Relaxed point defects in In2Te5O13 (P-1)

Each is one defect in a periodic cell, named by the atoms that it adds and removes. Nearby atoms may have rearranged, and its site needn't be the most stable one. Unless it was free, the lattice is the bulk crystal's, which may come from another functional.

Te in place of one O atom (In12O77Te31, charge -2), loosely relaxed in r2SCAN+rVV10:
120
Lattice="-9.0262 -8.245 -0.0059 7.3741 0.4807 10.4061 -10.9417 8.3429 0.0102" pbc="T T T"
O -16.357 1.566 0.093
O -9.7 1.656 0.091
Te -9.573 -3.037 0.167
O -3.043 1.403 0.202
Te -7.072 5.231 0.319
Te -13.756 5.194 0.352
O -7.9 -5.5 0.507
O -5.496 2.767 0.466
O -12.2 2.89 0.514
O -14.206 0.091 0.803
O -7.581 0.188 0.805
O -0.847 0.013 0.912
Te -6.114 -1.061 1.004
Te -12.615 -0.991 1.006
Te -10.243 7.231 1.111
O -12.102 -4.166 1.237
O -5.472 -4.129 1.225
O -9.79 4.237 1.292
O -5.097 0.248 1.911
O -11.689 0.404 1.87
In -9.425 0.632 1.924
O -18.288 0.352 1.981
In -16.046 0.573 1.985
O -9.627 -1.486 2.099
In -2.796 0.414 2.071
O -14.577 2.337 2.267
O -1.28 2.261 2.27
O -7.917 2.502 2.278
O -2.666 -1.707 2.44
O -7.009 6.672 2.439
In -5.774 2.295 2.514
In -8.186 -5.98 2.599
In -12.484 2.336 2.592
O -6.969 -1.677 2.67
O -8.748 -3.929 2.905
O -13.236 -1.547 2.922
O -10.824 6.531 2.894
O -6.083 -5.99 3.098
Te -4.711 -4.674 3.129
O -3.715 2.18 3.131
O -10.392 2.303 3.099
Te -2.386 3.546 3.089
Te -9.103 3.683 3.127
O -5.773 4.343 3.112
O -12.638 4.299 3.362
Te -8.606 -2.18 3.587
Te -5.807 6.08 3.785
Te -1.535 -2.22 3.871
O -8.6 0.269 3.95
O -1.737 0.105 3.994
O -15.287 0.204 4.092
O -6.17 1.688 4.51
O -12.773 1.403 4.55
O 0.606 1.474 4.587
O -4.133 -5.43 4.945
Te -11.474 -0.559 5.016
Te 1.961 -0.595 5.029
Te -4.771 -0.42 5.018
O -1.781 2.839 4.962
O -8.586 2.907 5.041
Te -6.456 -3.048 5.228
O -3.604 -2.015 5.306
Te -1.076 1.124 5.446
Te -7.773 1.207 5.361
Te -14.435 1.181 5.471
O -8.279 6.001 5.484
O -10.909 -2.332 5.57
O 0.32 -0.892 5.917
O -13.125 -0.797 5.918
O -3.658 0.662 6.251
O 2.807 0.337 6.421
O -10.599 0.421 6.366
Te -11.026 2.863 6.621
Te -4.345 2.882 6.586
Te -6.722 -5.531 6.826
Te -3.42 -2.936 7.146
O -0.084 -3.697 7.168
O -8.885 -1.643 7.34
O -4.592 4.615 7.274
Te -7.729 5.268 7.347
Te -10.194 -3.008 7.352
O -2.134 -1.578 7.36
O 0.605 1.988 7.383
O -5.948 2.164 7.382
O -6.478 6.676 7.413
O -1.68 -6.038 7.516
In -6.814 -1.97 7.865
O -4.687 -1.75 7.912
In -0.081 -1.665 7.878
O -9.792 2.286 7.947
In -4.401 6.616 7.921
O -3.206 2.396 8.029
O -7.027 -4.13 8.081
O -5.463 -6.155 8.161
O 2.008 -1.898 8.19
O -2.316 6.466 8.219
In -3.171 0.193 8.32
In -9.806 0.147 8.442
O -7.556 0.249 8.395
In 3.509 0 8.528
O 5.775 0.234 8.544
O -0.984 0.332 8.527
O -2.846 -3.549 9.044
O -7.114 4.72 9.24
Te -6.609 1.617 9.282
Te 0.052 1.683 9.331
O -0.54 4.76 9.277
Te -2.282 -6.651 9.421
O 1.552 0.477 9.46
O -11.656 0.602 9.528
O -5.027 0.553 9.481
O -0.454 -2.182 9.925
O -7.032 -2.137 9.984
O -4.693 6.082 10.011
Te -5.443 -4.685 10.109
O -3.029 -0.933 10.099
Te 1.151 -4.611 10.156
Te -3.155 3.796 10.155
O -9.483 -0.848 10.317
O 3.762 -1 10.376

Te in place of one O atom (In12O77Te31, charge -4), loosely relaxed in r2SCAN+rVV10:
120
Lattice="-9.0262 -8.245 -0.0059 7.3741 0.4807 10.4061 -10.9417 8.3429 0.0102" pbc="T T T"
Te -9.563 -3.094 0.095
O -17.034 -1.237 0.053
O -16.352 1.563 0.114
O -9.764 1.626 0.062
O -3.036 1.438 0.22
Te -13.803 5.206 0.327
O -12.384 2.762 0.387
O -7.897 -5.512 0.496
O -5.469 2.805 0.523
Te -7.328 5.231 0.559
O -14.157 0.046 0.801
O -7.644 0.126 0.817
Te -12.562 -1.159 0.905
O -0.839 0.06 0.879
Te -6.13 -1.05 0.973
Te -10.214 7.246 1.027
O -5.47 -4.142 1.218
O -12.017 -4.172 1.281
O -10.236 4.13 1.309
O -5.114 0.261 1.866
O -11.682 0.44 1.925
O -18.292 0.344 1.975
In -16.01 0.551 1.977
In -9.529 0.642 1.956
O -9.547 -1.524 2.08
In -2.781 0.446 2.079
O -7.968 2.422 2.19
O -14.586 2.333 2.285
O -1.256 2.268 2.303
O -2.608 -1.68 2.371
In -5.808 2.29 2.517
O -6.988 6.683 2.458
In -8.173 -6.015 2.593
In -12.439 2.307 2.553
O -6.85 -1.698 2.727
O -10.78 6.494 2.849
O -8.616 -3.944 2.895
O -13.252 -1.731 2.943
Te -9.091 3.771 2.908
O -6.089 -6.004 3.113
Te -4.713 -4.697 3.141
Te -2.359 3.556 3.126
O -3.718 2.22 3.151
O -10.371 2.367 3.18
O -5.974 4.29 3.191
O -12.796 4.287 3.271
Te -8.535 -2.189 3.554
Te -1.497 -2.257 3.801
Te -5.819 6.044 3.826
O -1.652 0.093 3.968
O -8.629 0.25 3.95
O -15.266 0.203 4.094
O -6.155 1.568 4.472
O -12.778 1.455 4.57
O 0.63 1.497 4.615
Te -4.659 -0.407 4.817
O -4.175 -5.428 4.957
Te -11.439 -0.594 5.033
Te 1.977 -0.558 5.011
O -1.766 2.822 4.978
O -3.541 -2.053 5.112
O -8.5 2.932 5.063
Te -7.8 1.225 5.348
Te -6.493 -2.943 5.511
Te -1.056 1.1 5.454
Te -14.423 1.193 5.47
O -8.322 6.015 5.469
O -10.8 -2.304 5.62
O -13.108 -0.794 5.92
O 0.34 -0.846 5.909
O -3.657 0.641 6.139
O 2.841 0.347 6.401
O -10.555 0.416 6.366
Te -10.962 2.844 6.607
Te -4.348 2.854 6.551
Te -6.812 -5.421 6.906
Te -3.421 -2.911 6.997
O 0.102 -3.709 7.157
O -2.073 -1.597 7.185
O -4.41 4.617 7.227
Te -7.798 5.281 7.321
O 0.464 2.092 7.427
O -5.92 2.199 7.414
O -6.5 6.655 7.376
O -1.633 -5.99 7.517
Te -1.231 5.226 7.538
O -8.902 -1.714 7.626
O -4.586 -1.622 7.73
In -0.082 -1.672 7.848
O -9.749 2.259 7.949
O -3.172 2.32 7.948
In -4.447 6.617 7.9
O -5.466 -6.087 8.168
In -6.782 -1.924 8.166
O 2.003 -1.83 8.172
In -3.191 0.135 8.239
O -2.373 6.567 8.23
O -7.141 -4.112 8.277
In 3.486 0.05 8.495
In -9.799 0.144 8.485
O -7.544 0.229 8.467
O -1.01 0.302 8.525
O 5.755 0.261 8.524
O -2.835 -3.54 8.94
O -7.167 4.735 9.214
Te -2.319 -6.618 9.422
O 1.517 0.521 9.449
Te -6.582 1.594 9.39
Te -0.03 1.687 9.354
O -4.983 0.54 9.485
O -11.668 0.662 9.527
O -0.932 4.728 9.491
O -0.431 -2.25 9.873
O -2.965 -0.979 10.021
O -4.755 6.076 9.966
Te 1.156 -4.619 10.149
O -6.146 -1.943 10.118
Te -3.306 3.71 10.075
Te -5.442 -4.62 10.15
O 3.729 -0.979 10.336

Te in place of one O atom (In12O77Te31, charge +3, atomic moments summing to 0.7 μB), loosely relaxed in r2SCAN+rVV10:
120
Lattice="-9.0262 -8.245 -0.0059 7.3741 0.4807 10.4061 -10.9417 8.3429 0.0102" pbc="T T T"
O -2.972 1.443 0.047
O -9.65 1.53 0.039
O -16.331 1.587 0.123
Te -13.663 5.189 0.3
Te -7.134 5.177 0.283
Te -9.475 -2.992 0.398
O -12.129 2.801 0.44
O -7.91 -5.531 0.494
O -5.497 2.733 0.463
O -14.207 0.088 0.88
O -7.485 0.111 0.892
O -0.803 0.083 0.851
Te -10.107 7.287 0.864
Te -5.959 -1.104 1.026
Te -12.695 -1.081 1.096
O -12.125 -4.177 1.194
O -9.692 4.166 1.178
O -5.481 -4.147 1.254
O -4.944 0.224 1.916
O -18.258 0.327 1.918
O -11.669 0.305 1.857
In -9.402 0.54 1.927
In -2.69 0.415 1.986
In -16.02 0.563 2.026
O -14.539 2.385 2.236
O -7.883 2.408 2.241
O -2.434 -1.716 2.328
O -9.367 -1.597 2.271
O -1.272 2.267 2.306
O -7.03 6.625 2.422
In -12.435 2.282 2.534
In -5.789 2.277 2.538
In -8.166 -6.011 2.572
O -6.621 -1.664 2.926
O -13.254 -1.626 2.945
O -8.46 -3.965 3.041
O -10.344 2.218 3.028
O -6.081 -6.04 3.123
Te -4.736 -4.698 3.064
O -3.727 2.143 3.091
Te -2.422 3.516 3.134
Te -9.078 3.622 3.069
O -12.31 4.283 3.198
O -5.796 4.279 3.226
O -10.694 6.519 3.391
Te -8.282 -2.226 3.723
Te -5.869 6.057 3.811
Te -1.546 -2.342 3.881
O -8.644 0.16 4.011
O -1.976 0.08 4.091
O -15.233 0.183 4.053
O -6.165 1.378 4.531
O -12.74 1.456 4.525
O 0.485 1.413 4.589
Te 1.593 -0.909 4.749
O -4.136 -5.447 4.934
Te -11.397 -0.475 4.948
Te -4.859 -0.32 4.891
O -8.484 2.893 4.921
O -1.901 2.825 4.976
O -4.386 -2.31 5.35
O -10.651 -2.199 5.443
Te -14.383 1.16 5.439
Te -7.903 1.165 5.422
Te -1.197 1.095 5.472
O -8.565 5.854 5.453
Te -6.075 -3.344 5.671
O 0.088 -0.927 5.898
O -13.035 -0.794 5.865
O -6.437 -0.767 5.905
O -10.531 0.527 6.303
O -3.996 0.465 6.349
Te -6.794 -6.16 6.449
O 2.48 0.203 6.393
Te -4.434 2.877 6.641
Te -11.163 2.944 6.668
O -4.374 4.646 7.201
Te -10.087 -2.924 7.262
Te -7.746 5.266 7.329
O -6.514 6.702 7.295
O -0.575 -3.682 7.355
O -8.723 -1.606 7.353
O -2.217 -1.517 7.382
O -12.727 2.181 7.419
Te -3.299 -3.046 7.475
O 0.672 2.251 7.479
O -6.075 2.362 7.497
In -4.384 6.64 7.834
O -5.566 -6.198 7.879
In -0.114 -1.664 7.924
In -6.646 -1.269 8.047
O -3.284 2.275 8.028
O -11.264 -1.694 8.085
O -9.995 2.377 8.054
O -4.633 -1.898 8.166
O 1.974 -1.934 8.181
In -9.863 0.186 8.365
In 3.517 -0.022 8.524
In -3.196 0.16 8.466
O -0.932 0.322 8.54
O -7.729 0.516 8.512
O 5.73 0.227 8.56
O -7.056 4.749 9.177
O -0.463 4.726 9.181
O -2.832 -3.588 9.255
O -5.246 0.392 9.307
Te -2.389 -6.632 9.447
Te -6.612 1.768 9.417
O 1.612 0.444 9.526
O -11.678 0.542 9.544
Te 0.062 1.628 9.457
O -7.108 -2.153 9.922
O -4.635 6.089 9.905
O -0.423 -2.155 10.027
Te -5.473 -4.634 10.118
Te 1.135 -4.623 10.145
Te -3.082 3.705 10.077
O -9.683 -0.904 10.324
O -2.944 -0.9 10.298
O 3.786 -1.012 10.376

Te in place of one O atom (In12O77Te31, charge +1, atomic moments summing to 0.8 μB), loosely relaxed in r2SCAN+rVV10:
120
Lattice="-9.0262 -8.245 -0.0059 7.3741 0.4807 10.4061 -10.9417 8.3429 0.0102" pbc="T T T"
O -2.978 1.442 0.046
O -16.345 1.597 0.141
O -9.639 1.561 0.052
Te -9.546 -3.049 0.282
Te -13.662 5.18 0.331
Te -7.127 5.206 0.308
O -7.914 -5.519 0.497
O -5.491 2.714 0.459
O -12.133 2.823 0.45
O -7.473 0.123 0.89
O -0.803 0.09 0.856
O -14.172 0.167 0.925
Te -10.128 7.294 0.894
Te -12.657 -1.025 1.048
Te -5.999 -1.137 1.055
O -12.12 -4.172 1.158
O -9.713 4.196 1.181
O -5.507 -4.143 1.317
O -4.949 0.19 1.909
O -18.257 0.343 1.922
O -11.647 0.335 1.87
In -9.393 0.552 1.923
In -2.707 0.394 1.959
In -16.02 0.586 2.032
O -7.887 2.454 2.239
O -2.41 -1.745 2.323
O -9.411 -1.569 2.251
O -1.269 2.281 2.263
O -14.559 2.466 2.302
O -6.981 6.631 2.394
In -12.448 2.297 2.545
In -5.793 2.251 2.539
In -8.177 -5.999 2.571
O -6.643 -1.701 2.901
O -8.507 -3.95 3.007
O -13.21 -1.586 2.951
O -3.714 2.133 3.045
O -10.354 2.232 3.024
Te -2.424 3.515 3.094
Te -9.092 3.633 3.089
O -5.686 4.302 3.12
O -6.101 -6.046 3.17
Te -4.782 -4.68 3.195
O -12.296 4.27 3.261
O -10.659 6.542 3.315
Te -8.334 -2.21 3.69
Te -5.806 6.05 3.774
Te -1.487 -2.322 3.89
O -1.959 0.09 4.05
O -15.224 0.18 4.043
O -8.631 0.215 3.994
O -12.752 1.469 4.541
O -6.173 1.515 4.521
O 0.492 1.389 4.558
Te 1.658 -0.927 4.781
O -1.882 2.823 4.944
O -8.532 2.921 4.935
O -4.165 -5.48 4.979
Te -11.389 -0.468 4.957
Te -4.748 -0.468 4.959
O -10.638 -2.181 5.443
O -3.957 -2.138 5.393
Te -1.181 1.099 5.446
Te -7.833 1.197 5.389
O -8.544 5.798 5.439
Te -14.385 1.132 5.45
O 0.117 -0.958 5.874
O -13.039 -0.799 5.859
O -6.393 -0.759 5.906
Te -6.755 -3.469 6.078
O -10.574 0.544 6.331
Te -6.744 -6.216 6.417
O 2.529 0.089 6.415
O -3.95 0.524 6.351
Te -4.411 2.841 6.614
Te -11.146 2.899 6.631
O -0.565 -3.708 7.246
O -4.452 4.629 7.159
Te -3.463 -2.961 7.289
Te -10.057 -2.895 7.278
Te -7.736 5.213 7.344
O -6.522 6.666 7.319
O -2.227 -1.538 7.361
O -8.843 -1.441 7.426
O 0.669 2.036 7.406
O -12.713 2.142 7.422
O -6.024 2.321 7.519
In -4.384 6.599 7.831
In -0.151 -1.729 7.89
O 3.456 1.99 7.904
In -6.722 -1.337 8.015
O -3.238 2.296 8.008
O -9.977 2.402 8.05
O -4.658 -1.755 8.137
O -11.308 -1.742 8.12
O 1.944 -2.025 8.175
In -9.842 0.238 8.412
In -3.189 0.151 8.438
In 3.514 -0.066 8.529
O -0.956 0.272 8.55
O 5.738 0.203 8.557
O -7.669 0.513 8.563
O -2.907 -3.544 9.163
O -7.065 4.734 9.205
O -0.409 4.753 9.175
Te -2.375 -6.634 9.402
O -5.154 0.492 9.442
Te 0.093 1.583 9.384
Te -6.581 1.798 9.436
O 1.601 0.382 9.49
O -11.681 0.545 9.549
O -4.644 6.079 9.922
O -0.458 -2.209 9.975
O -7.103 -2.088 9.979
Te -5.477 -4.645 10.094
Te -3.076 3.72 10.086
Te 1.145 -4.587 10.19
O -9.677 -0.884 10.347
O -2.969 -0.898 10.279
O 3.799 -1.021 10.392

Te in place of one O atom (In12O77Te31, charge +5, atomic moments summing to 0.7 μB), loosely relaxed in r2SCAN+rVV10:
120
Lattice="-9.0262 -8.245 -0.0059 7.3741 0.4807 10.4061 -10.9417 8.3429 0.0102" pbc="T T T"
O -9.554 1.555 0.014
O -2.953 1.434 0.054
O -16.308 1.579 0.077
Te -13.759 5.164 0.333
Te -9.44 -3.002 0.357
O -12.083 2.727 0.421
Te -7.119 5.191 0.366
O -7.883 -5.486 0.505
O -5.476 2.703 0.483
Te -5.832 -1.057 0.889
O -14.111 0.097 0.888
O -0.819 0.074 0.914
O -7.421 0.204 0.889
Te -10.156 7.246 0.991
O -12.089 -4.184 1.208
O -5.427 -4.139 1.202
Te -12.669 -1.136 1.169
O -9.707 4.159 1.234
O -4.92 0.221 1.92
O -18.246 0.341 1.919
O -11.586 0.252 1.866
In -9.34 0.551 1.949
In -2.688 0.47 2.029
In -16.006 0.557 1.972
O -9.087 -1.626 2.099
O -14.521 2.374 2.219
O -2.531 -1.691 2.309
O -1.274 2.246 2.321
O -7.892 2.443 2.304
O -6.968 6.631 2.401
In -12.426 2.247 2.516
In -8.159 -6.02 2.56
In -5.785 2.313 2.559
Te -4.709 -4.702 3.047
O -13.213 -1.583 3.032
O -6.067 -6.019 3.098
O -10.358 2.186 3.054
O -3.725 2.172 3.126
Te -2.392 3.528 3.145
Te -9.126 3.618 3.119
O -12.284 4.294 3.084
O -8.585 -4.058 3.21
O 0.19 -1.659 3.15
O -5.754 4.319 3.22
O -6.51 -2.087 3.381
Te -8.367 -2.284 3.772
Te -1.505 -2.329 3.775
Te -5.872 6.07 3.846
O -8.6 0.142 3.979
O -15.245 0.195 4.03
O -2.048 0.099 4.155
O -6.165 1.482 4.547
O 0.501 1.391 4.576
O -12.753 1.459 4.553
Te 1.683 -0.774 4.782
O -4.135 -5.435 4.916
Te -11.501 -0.514 4.938
Te -4.605 -0.203 4.878
O -8.585 2.847 5.003
O -1.878 2.844 5.003
O -4.139 -2.116 5.136
Te -7.849 1.15 5.394
Te -14.437 1.17 5.437
O -8.438 5.976 5.421
Te -5.916 -2.93 5.537
O -10.773 -2.174 5.541
Te -1.173 1.135 5.492
O 0.126 -0.959 5.843
O -6.201 -0.862 5.879
O -13.114 -0.782 5.89
O 2.501 0.34 6.332
O -10.697 0.6 6.342
O -3.884 0.55 6.422
Te -6.812 -6.001 6.468
Te -11.152 2.644 6.537
Te -4.462 2.937 6.67
O -0.784 -3.623 7.252
Te -2.714 -3.387 7.316
Te -10.078 -2.899 7.331
O -4.637 4.676 7.291
Te -7.728 5.3 7.317
O -1.851 -6.097 7.361
O -5.548 -2.907 7.445
O -8.768 -1.524 7.368
O -2.333 -1.546 7.447
O 0.636 2.243 7.447
O -6.097 2.286 7.432
O -6.536 6.769 7.353
O -5.621 -6.136 7.922
In -0.124 -1.57 7.882
In -4.396 6.666 7.896
O -10.044 2.352 8.024
O 1.933 -1.934 8.128
In -6.705 -1.303 8.148
O -3.362 2.375 8.13
O -11.288 -1.708 8.174
In 3.532 0.042 8.507
In -9.875 0.187 8.495
In -3.12 0.253 8.512
O -7.74 0.518 8.516
O 5.712 0.246 8.61
O -0.935 0.369 8.575
O -2.895 -3.638 9.178
O -5.247 0.219 9.153
O -7.119 4.75 9.191
O -0.393 4.762 9.199
Te -6.536 1.707 9.362
Te -2.387 -6.657 9.543
O 1.612 0.407 9.536
Te 0.022 1.699 9.531
O -11.718 0.524 9.591
O -0.425 -2.155 9.93
O -4.751 6.15 9.974
Te -5.459 -4.625 10.12
Te 1.163 -4.616 10.129
O -7.068 -2.131 10.065
Te -3.066 3.74 10.092
O -3.021 -0.987 10.237
O 3.574 -1.038 10.397
O -9.623 -0.896 10.385

Te in place of one O atom (In12O77Te31, charge -1, atomic moments summing to 0.7 μB), loosely relaxed in r2SCAN+rVV10:
120
Lattice="-9.0262 -8.245 -0.0059 7.3741 0.4807 10.4061 -10.9417 8.3429 0.0102" pbc="T T T"
O -3.066 1.428 0.133
O -16.34 1.565 0.075
O -9.708 1.619 0.071
Te -9.542 -3.041 0.215
Te -13.752 5.224 0.343
Te -7.114 5.241 0.383
O -7.886 -5.502 0.466
O -5.523 2.767 0.503
O -12.202 2.859 0.502
O -7.56 0.179 0.832
O -0.829 0.038 0.883
O -14.193 0.101 0.853
Te -6.097 -1.078 1.004
Te -12.634 -1.023 1.04
Te -10.246 7.216 1.061
O -12.117 -4.17 1.244
O -5.45 -4.136 1.208
O -9.793 4.203 1.281
O -5.066 0.217 1.928
O -18.277 0.342 1.928
O -11.681 0.367 1.89
In -9.446 0.581 1.903
In -2.751 0.406 1.99
In -16.058 0.543 1.964
O -9.579 -1.561 2.115
O -1.276 2.28 2.24
O -14.575 2.366 2.249
O -7.919 2.474 2.279
O -2.614 -1.704 2.434
O -6.996 6.623 2.444
In -8.186 -6.034 2.547
In -5.79 2.255 2.547
In -12.483 2.316 2.588
O -6.905 -1.703 2.704
O -10.771 6.543 2.838
O -13.237 -1.597 2.936
O -8.592 -3.982 2.958
O -6.09 -6.01 3.069
Te -4.732 -4.693 3.103
O -3.71 2.142 3.109
O -10.394 2.271 3.095
Te -2.404 3.521 3.103
Te -9.12 3.656 3.109
O -5.762 4.28 3.238
O -12.601 4.29 3.326
Te -8.545 -2.226 3.607
Te -5.81 6.057 3.821
Te -1.467 -2.248 3.857
O -8.689 0.225 3.942
O -1.73 0.115 3.983
O -15.298 0.195 4.065
O -12.803 1.426 4.543
O -6.187 1.454 4.497
O 0.602 1.486 4.579
Te -4.502 -0.477 4.835
O -4.189 -5.433 4.929
Te -11.476 -0.555 5.023
Te 1.964 -0.548 5.014
O -1.801 2.827 4.959
O -8.54 2.878 5.031
O -3.391 -2.052 5.194
Te -7.837 1.153 5.343
Te -6.298 -2.772 5.395
Te -1.064 1.117 5.444
Te -14.464 1.187 5.448
O -8.285 6.049 5.481
O -10.868 -2.308 5.576
O -13.126 -0.805 5.92
O 0.331 -0.842 5.928
O -3.728 0.575 6.266
O 2.811 0.421 6.39
O -10.607 0.453 6.364
Te -11.042 2.897 6.617
Te -4.421 2.867 6.592
Te -6.803 -5.455 6.803
O -0.186 -3.679 7.208
Te -3.368 -2.953 7.215
O -4.674 4.616 7.234
Te -7.722 5.307 7.339
Te -10.187 -2.987 7.391
O -8.911 -1.602 7.391
O -2.12 -1.56 7.386
O 0.596 1.941 7.381
O -6.02 2.157 7.38
O -6.491 6.731 7.394
O -1.705 -6.026 7.472
In -0.067 -1.641 7.89
O -9.81 2.323 7.943
In -4.425 6.624 7.91
O -7.251 -4.054 8.013
In -6.826 -1.886 7.99
O -4.635 -1.745 7.954
O -3.289 2.372 8.033
O -5.542 -6.052 8.105
O 2.01 -1.87 8.186
O -2.352 6.457 8.227
In -9.822 0.171 8.446
In -3.187 0.17 8.359
O -7.572 0.264 8.449
In 3.508 0.076 8.512
O 5.747 0.278 8.52
O -0.999 0.335 8.562
O -2.839 -3.559 9.067
O -7.094 4.758 9.22
Te -6.604 1.632 9.318
Te 0.053 1.684 9.342
O -0.573 4.798 9.32
Te -2.276 -6.623 9.38
O -5.056 0.518 9.483
O 1.56 0.487 9.462
O -11.67 0.61 9.471
O -0.437 -2.164 9.952
O -4.686 6.095 9.998
Te -5.487 -4.648 10.134
Te 1.171 -4.611 10.131
O -7.042 -2.149 10.074
Te -3.166 3.764 10.136
O -3.009 -0.943 10.154
O -9.482 -0.827 10.349
O 3.791 -0.951 10.368

Te in place of one O atom (In12O77Te31, charge -3, atomic moments summing to 0.7 μB), loosely relaxed in r2SCAN+rVV10:
120
Lattice="-9.0262 -8.245 -0.0059 7.3741 0.4807 10.4061 -10.9417 8.3429 0.0102" pbc="T T T"
O -9.743 1.609 0.038
O -17.055 -1.246 0.068
O -16.357 1.55 0.11
Te -9.514 -3.072 0.151
O -3.037 1.485 0.167
Te -13.808 5.221 0.303
O -12.373 2.717 0.359
O -7.893 -5.498 0.481
O -5.476 2.818 0.558
Te -7.362 5.21 0.551
O -14.155 0.03 0.83
O -7.593 0.146 0.829
O -0.834 0.077 0.854
Te -12.564 -1.16 0.959
Te -6.093 -1.062 0.989
Te -10.212 7.241 0.996
O -5.455 -4.151 1.21
O -12.008 -4.166 1.3
O -10.264 4.111 1.297
O -5.069 0.24 1.902
O -18.289 0.346 1.942
O -11.674 0.431 1.922
In -9.516 0.633 1.934
O -9.501 -1.548 2.043
In -2.736 0.444 1.992
In -16.02 0.527 1.971
O -7.966 2.422 2.19
O -14.582 2.347 2.272
O -1.254 2.267 2.313
O -2.606 -1.674 2.383
In -12.436 2.307 2.538
O -6.984 6.644 2.461
In -8.169 -6.031 2.564
In -5.819 2.26 2.552
O -6.84 -1.699 2.735
O -10.765 6.545 2.832
O -8.566 -3.97 2.949
O -13.247 -1.714 2.948
Te -9.109 3.775 2.881
O -6.09 -6.015 3.1
Te -4.723 -4.703 3.123
O -3.713 2.165 3.134
O -10.364 2.345 3.162
Te -2.379 3.524 3.157
O -12.744 4.289 3.235
O -5.889 4.256 3.261
Te -8.526 -2.194 3.563
Te -1.46 -2.272 3.79
Te -5.813 6.035 3.837
O -8.683 0.233 3.947
O -1.727 0.099 3.991
O -15.277 0.205 4.077
O -6.177 1.41 4.481
O -12.788 1.462 4.552
O 0.605 1.487 4.598
Te -4.553 -0.516 4.761
O -4.189 -5.418 4.943
Te -11.448 -0.573 5.027
Te 1.964 -0.515 4.99
O -1.802 2.802 5.003
O -8.464 2.933 5.03
O -3.454 -2.106 5.116
Te -7.851 1.204 5.346
Te -1.057 1.082 5.461
Te -14.432 1.2 5.45
O -8.327 6.064 5.461
Te -6.445 -2.68 5.557
O -10.793 -2.278 5.629
O -13.117 -0.792 5.906
O 0.33 -0.827 5.897
O -3.773 0.538 6.174
O -10.576 0.437 6.369
O 2.812 0.435 6.37
Te -4.394 2.837 6.549
Te -10.964 2.862 6.604
Te -6.839 -5.385 6.896
Te -3.356 -2.957 7.108
O 0.068 -3.697 7.175
O -2.058 -1.595 7.233
O -4.413 4.618 7.162
Te -7.804 5.31 7.297
O -6.507 6.685 7.346
O 0.568 1.96 7.414
O -5.966 2.229 7.444
O -1.644 -5.976 7.487
Te -1.254 5.246 7.544
O -8.935 -1.693 7.66
O -4.556 -1.691 7.809
In -0.061 -1.657 7.859
O -9.755 2.275 7.945
O -3.201 2.286 7.921
In -4.465 6.622 7.878
O -5.521 -6.049 8.1
O -7.293 -4.058 8.208
In -6.809 -1.871 8.237
O 2.012 -1.791 8.154
O -2.405 6.573 8.228
In -3.191 0.119 8.274
In 3.486 0.085 8.472
In -9.807 0.162 8.496
O -7.56 0.243 8.502
O -0.99 0.303 8.549
O 5.736 0.292 8.503
O -2.791 -3.557 8.982
O -7.178 4.76 9.193
Te -2.312 -6.599 9.393
Te -6.574 1.605 9.413
Te 0.004 1.677 9.373
O -5.005 0.504 9.481
O 1.557 0.522 9.492
O -11.673 0.669 9.502
O -0.996 4.726 9.507
O -0.396 -2.219 9.905
O -4.761 6.067 9.933
O -2.951 -0.988 10.048
Te 1.169 -4.628 10.139
Te -3.295 3.694 10.051
Te -5.463 -4.554 10.187
O -6.171 -2.006 10.178
O 3.756 -0.946 10.325
